Relaxed crystal structures

ThPb3 (Pm-3m), relaxed in r2SCAN:
{"group": "Pm-3m", "cell": {"a": 4.894}, "sites": [["Th", "1a", 0, 0, 0], ["Pb", "3c", 0, 0.5, 0.5]]}

ThTl3 (Pm-3m), relaxed in r2SCAN:
{"group": "Pm-3m", "cell": {"a": 4.805}, "sites": [["Th", "1a", 0, 0, 0], ["Tl", "3c", 0, 0.5, 0.5]]}

La3Th (Pm-3m), relaxed in r2SCAN:
{"group": "Pm-3m", "cell": {"a": 5.194}, "sites": [["Th", "1a", 0, 0, 0], ["La", "3c", 0, 0.5, 0.5]]}

La3Th (P4/mmm), relaxed in r2SCAN:
{"group": "P4/mmm", "cell": {"a": 3.611, "c": 10.917}, "sites": [["Th", "1a", 0, 0, 0], ["La", "2h", 0.5, 0.5, 0.2286], ["La", "1b", 0, 0, 0.5]]}

ThRh3 (Pm-3m), relaxed in r2SCAN:
{"group": "Pm-3m", "cell": {"a": 4.103}, "sites": [["Th", "1a", 0, 0, 0], ["Rh", "3c", 0, 0.5, 0.5]]}

Y3Th (Pm-3m), relaxed in r2SCAN:
{"group": "Pm-3m", "cell": {"a": 5.081}, "sites": [["Th", "1a", 0, 0, 0], ["Y", "3c", 0, 0.5, 0.5]]}

La3Th (R-3m), relaxed in r2SCAN:
{"group": "R-3m", "cell": {"a": 3.655, "c": 36.642}, "sites": [["Th", "3a", 0, 0, 0], ["La", "6c", 0, 0, 0.254], ["La", "3b", 0, 0, 0.5]]}

La3Th (Pmmm), relaxed in r2SCAN:
{"group": "Pmmm", "cell": {"a": 3.652, "b": 5.225, "c": 7.406}, "sites": [["Th", "1a", 0, 0, 0], ["La", "1c", 0, 0, 0.5], ["La", "2t", 0.5, 0.5, 0.2292]]}

Ac3Th (P4/mmm), relaxed in r2SCAN:
{"group": "P4/mmm", "cell": {"a": 3.838, "c": 11.361}, "sites": [["Th", "1a", 0, 0, 0], ["Ac", "2h", 0.5, 0.5, 0.2276], ["Ac", "1b", 0, 0, 0.5]]}

ThIn3 (Pm-3m), relaxed in r2SCAN:
{"group": "Pm-3m", "cell": {"a": 4.724}, "sites": [["Th", "1a", 0, 0, 0], ["In", "3c", 0, 0.5, 0.5]]}

La3Th (P4/nmm), relaxed in r2SCAN:
{"group": "P4/nmm", "origin": 2, "cell": {"a": 3.629, "c": 21.693}, "sites": [["Th", "2c", 0.25, 0.25, 0.8139], ["La", "2c", 0.25, 0.25, 0.0727], ["La", "2c", 0.25, 0.25, 0.3005], ["La", "2c", 0.25, 0.25, 0.5613]]}

La3Th (R-3m), relaxed in r2SCAN:
{"group": "R-3m", "cell": {"a": 3.673, "c": 72.712}, "sites": [["Th", "6c", 0, 0, 0.3138], ["La", "6c", 0, 0, 0.0596], ["La", "6c", 0, 0, 0.4372], ["La", "6c", 0, 0, 0.1455]]}
